Relaxed point defects in Ga4SnO8 (C2/m)

Each is one defect in a periodic cell, named by the atoms that it adds and removes. Nearby atoms may have rearranged, and its site needn't be the most stable one. Unless it was free, the lattice is the bulk crystal's, which may come from another functional.

One interstitial B atom (BGa20O40Sn5, charge +3), loosely relaxed in r2SCAN:
66
Lattice="-5.3541 0 7.9573 -6.0663 7.7319 -0.0532 -6.0663 -7.7319 -0.0532" pbc="T T T"
Sn -12.069 -0.005 -0.092
Sn -6.001 -1.54 -0.039
O -7.214 -6.19 0.53
O -7.213 -3.087 0.53
O -7.365 3.093 0.59
O -7.266 -0.017 0.665
O -7.267 6.204 0.666
B -4.327 3.093 1.092
O -5.022 1.889 1.594
O -5.021 4.298 1.593
O -5.173 -4.641 1.797
O -5.186 -1.523 1.809
O -11.252 -0.022 1.755
O -9.103 -4.64 1.881
Ga -8.033 -6.213 2.165
Ga -8.037 -3.065 2.163
Ga -8.089 -0.009 2.319
Ga -8.14 3.093 2.296
Ga -8.089 6.192 2.321
O -9.05 -1.571 2.444
O -2.982 0.024 2.496
O -9.041 1.531 2.52
O -9.043 4.654 2.519
Ga -4.875 -3.1 2.902
Ga -10.937 1.551 2.853
Ga -10.892 -1.463 2.95
Ga -4.822 -0.082 3.003
Ga -5.024 3.094 3.259
O -12.868 1.563 3.515
O -6.805 -3.112 3.567
O -12.785 -1.599 3.554
O -6.719 0.052 3.605
O -6.849 3.094 3.671
O -10.704 -3.063 4.194
O -4.64 1.517 4.246
O -4.678 -1.586 4.317
O -10.742 0.037 4.267
O -10.734 3.092 4.303
Ga -12.665 3.091 4.862
Ga -12.66 -3.057 5.049
Ga -6.57 -1.545 5.003
Ga -12.633 -0.003 4.954
Ga -6.596 1.51 5.099
O -8.525 -4.642 5.174
O -14.532 -0.042 5.299
O -8.464 -1.508 5.353
O -8.46 1.55 5.489
O -8.46 4.636 5.49
Ga -9.381 -6.21 5.582
Ga -9.377 -3.074 5.582
Ga -9.44 0.016 5.629
Ga -9.408 3.094 5.626
Ga -9.447 6.167 5.627
O -12.166 -4.641 6.034
O -12.358 1.59 6.041
O -12.359 4.594 6.04
O -12.234 -1.516 6.082
O -6.169 -0.033 6.133
O -10.127 -6.206 7.258
O -10.126 -3.074 7.257
O -10.248 0.077 7.289
O -10.251 6.107 7.289
O -10.042 3.092 7.506
Sn -11.323 -4.64 7.892
Sn -11.596 1.521 7.868
Sn -11.599 4.664 7.868

One interstitial B atom (BGa20O40Sn5, charge +1), loosely relaxed in r2SCAN:
66
Lattice="-5.3541 0 7.9573 -6.0663 7.7319 -0.0532 -6.0663 -7.7319 -0.0532" pbc="T T T"
Sn -6.013 1.671 -0.026
Sn -6.019 7.611 -0.025
B -4.794 4.64 0.133
O -7.223 -6.242 0.604
O -7.245 -3.088 0.567
O -7.219 0.064 0.604
O -7.268 3.082 0.699
O -7.283 6.205 0.691
O -4.932 4.641 1.487
O -11.177 -0.012 1.708
O -5.139 -4.639 1.763
O -5.134 -1.539 1.763
O -5.097 1.56 1.759
Ga -8.001 -3.09 2.243
Ga -8.011 -6.191 2.269
Ga -8.008 0.008 2.269
Ga -8.023 3.064 2.383
Ga -8.017 6.217 2.382
O -8.96 -4.637 2.46
O -8.961 -1.544 2.454
O -8.967 4.642 2.496
O -2.914 0.019 2.622
O -8.986 1.529 2.558
Ga -10.856 -1.52 2.81
Ga -10.889 1.549 2.843
Ga -4.813 -3.089 2.884
Ga -4.815 0.002 2.9
Ga -4.792 3.067 2.863
O -6.702 -3.089 3.581
O -12.714 -1.562 3.557
O -6.704 0.005 3.635
O -12.774 1.547 3.583
O -6.651 3.11 3.609
O -10.686 -3.093 4.077
O -10.683 0.018 4.229
O -10.664 3.115 4.248
O -4.598 -1.564 4.303
O -4.617 1.531 4.285
Ga -12.569 3.119 4.908
Ga -12.554 -3.089 4.953
Ga -6.503 -1.57 4.965
Ga -12.553 0.032 4.987
Ga -6.488 1.517 5.041
O -8.447 -4.647 5.373
O -8.449 -1.537 5.364
O -14.473 -0.032 5.422
O -8.376 4.643 5.355
Ga -9.456 -3.092 5.462
O -8.408 1.58 5.471
Ga -9.395 -6.219 5.587
Ga -9.395 0.032 5.586
Ga -9.379 3.139 5.61
Ga -9.382 6.146 5.613
O -12.226 -4.655 6.047
O -12.223 -1.525 6.047
O -6.113 -0.081 6.139
O -12.175 1.632 6.086
O -12.28 4.639 6.052
O -10.32 -3.091 7.123
O -10.186 -6.26 7.262
O -10.181 0.077 7.262
O -10.065 3.398 7.381
O -10.071 5.883 7.382
Sn -13.643 4.635 7.639
Sn -11.404 -4.682 7.898
Sn -11.401 -1.497 7.898

One interstitial B atom (BGa20O40Sn5, charge +2, atomic moments summing to 0.8 μB), loosely relaxed in r2SCAN:
66
Lattice="-5.3541 0 7.9573 -6.0663 7.7319 -0.0532 -6.0663 -7.7319 -0.0532" pbc="T T T"
Sn -6.001 -4.69 -0.051
Sn -6 -1.491 -0.049
Sn -6.036 1.674 -0.038
Sn -6.04 7.606 -0.037
B -4.823 4.64 0.132
O -7.217 -6.234 0.593
O -7.189 -3.091 0.553
O -7.214 0.054 0.595
O -7.389 6.209 0.648
O -7.382 3.074 0.65
O -4.975 4.64 1.483
O -11.227 -0.032 1.708
O -5.13 -4.647 1.781
O -5.129 -1.533 1.782
O -5.155 1.581 1.76
Ga -7.983 -3.094 2.219
Ga -8.005 -6.184 2.259
Ga -8.005 0 2.261
O -8.956 -1.556 2.449
Ga -8.036 3.05 2.396
O -8.976 4.641 2.373
Ga -8.036 6.233 2.396
O -8.958 -4.629 2.453
O -2.926 0.037 2.618
O -8.992 1.514 2.56
Ga -10.854 -1.524 2.8
Ga -10.893 1.535 2.847
Ga -4.816 -3.091 2.9
Ga -4.825 0.016 2.902
Ga -4.79 3.072 2.853
O -6.713 -3.091 3.595
O -12.728 -1.564 3.558
O -6.708 0.003 3.637
O -12.776 1.549 3.584
O -6.663 3.115 3.612
O -10.694 -3.092 4.05
O -10.67 0.014 4.225
O -4.6 -1.585 4.315
O -4.607 1.535 4.279
O -10.665 3.134 4.261
Ga -12.562 -3.088 4.941
Ga -6.514 -1.557 4.95
Ga -12.577 3.107 4.897
Ga -12.54 0.017 4.994
Ga -6.473 1.534 5.048
O -8.445 -4.633 5.449
Ga -9.481 -3.091 5.416
O -8.446 -1.549 5.442
O -14.454 -0.042 5.431
O -8.374 4.645 5.355
O -8.387 1.594 5.485
Ga -9.387 -6.228 5.592
Ga -9.384 0.047 5.593
Ga -9.378 3.139 5.622
Ga -9.382 6.148 5.624
O -12.132 -4.622 6.04
O -12.131 -1.558 6.041
O -6.111 -0.078 6.128
O -12.174 1.627 6.074
O -12.347 4.641 6.081
O -10.101 -3.091 7.216
O -10.173 -6.282 7.27
O -10.169 0.098 7.272
O -10.1 3.4 7.38
O -10.104 5.881 7.38
Sn -13.647 4.638 7.637
